Relaxed structures from a DFT study of gaseous BMe2(OCH2CF3); name: dimethyl(2,2,2-trifluoroethoxy)borane

They can include metastable forms and fragments. An ion may have rearranged or come apart. Learned potentials proposed many of the starting structures.

The neutral form of BMe2(OCH2CF3) (1 B, 4 C, 3 F, 8 H and 1 O atoms, singlet), relaxed in ωB97X-D3(BJ):
17
pbc="F F F"
B 0.105 -0.411 0.896
C -1.459 -0.623 0.792
H -1.924 -0.731 1.783
H -1.705 -1.532 0.214
H -1.953 0.219 0.279
C 0.865 -0.393 2.272
H 1.953 -0.262 2.173
H 0.668 -1.323 2.832
H 0.47 0.422 2.903
F -0.153 1.301 -3.272
C 0.346 1.256 -2.019
F 1.567 1.812 -2.045
F -0.436 2.031 -1.241
C 0.377 -0.186 -1.527
O 0.89 -0.246 -0.223
H -0.645 -0.584 -1.61
H 1.036 -0.75 -2.204

The cation of BMe2(OCH2CF3) (1 B, 4 C, 3 F, 8 H and 1 O atoms, charge +1, doublet), relaxed in ωB97X-D3(BJ):
17
pbc="F F F"
B 0.742 -0.199 -0.518
C 2.324 -0.433 -0.608
H 2.662 -0.968 0.292
H 2.612 -0.986 -1.511
H 2.704 0.606 -0.627
C 0.027 -1.75 -0.648
H 0.742 -2.569 -0.757
H -0.513 -1.758 0.315
H -0.599 -1.592 -1.543
F -1.165 -0.028 1.902
C -1.465 1.207 1.434
F -0.656 2.078 2.036
F -2.73 1.483 1.737
C -1.291 1.239 -0.085
O 0.06 0.889 -0.401
H -1.986 0.528 -0.555
H -1.469 2.254 -0.462

The neutral form of BMe(OCH2CF3) (1 B, 3 C, 3 F, 5 H and 1 O atoms, doublet), relaxed in ωB97X-D3(BJ):
13
pbc="F F F"
B -1.082 -0.187 0.744
C -1.896 0.793 1.65
H -1.239 1.463 2.231
H -2.565 0.252 2.336
H -2.543 1.415 1.008
F 2.129 0.948 -1.296
C 1.373 -0.121 -1.598
F 0.308 0.316 -2.294
F 2.096 -0.921 -2.408
C 0.957 -0.898 -0.356
O 0.24 -0.053 0.518
H 0.353 -1.759 -0.679
H 1.87 -1.248 0.146

The cation of BMe(OCH2CF3) (1 B, 3 C, 3 F, 5 H and 1 O atoms, charge +1, singlet), relaxed in ωB97X-D3(BJ):
13
pbc="F F F"
B -0.409 -1.056 -0.485
C 0.114 -2.373 -0.982
H -0.673 -3.142 -0.905
H 0.979 -2.683 -0.371
H 0.43 -2.282 -2.035
F 0.752 2.861 1.275
C 0.652 1.646 0.757
F 1.155 0.743 1.613
F 1.365 1.575 -0.378
C -0.821 1.339 0.473
O -0.896 0.007 -0.089
H -1.411 1.335 1.398
H -1.235 2.03 -0.271

The anion of BMe(OCH2CF3) (1 B, 3 C, 3 F, 5 H and 1 O atoms, charge -1, singlet), relaxed in ωB97X-D3(BJ):
13
pbc="F F F"
B -1.189 -0.522 0.875
C -1.858 0.684 1.712
H -1.127 1.138 2.415
H -2.758 0.391 2.274
H -2.152 1.477 0.992
F 2.136 1.024 -1.27
C 1.385 -0.052 -1.603
F 0.417 0.39 -2.428
F 2.193 -0.86 -2.348
C 0.857 -0.813 -0.398
O 0.044 -0.003 0.38
H 0.304 -1.698 -0.763
H 1.748 -1.156 0.162
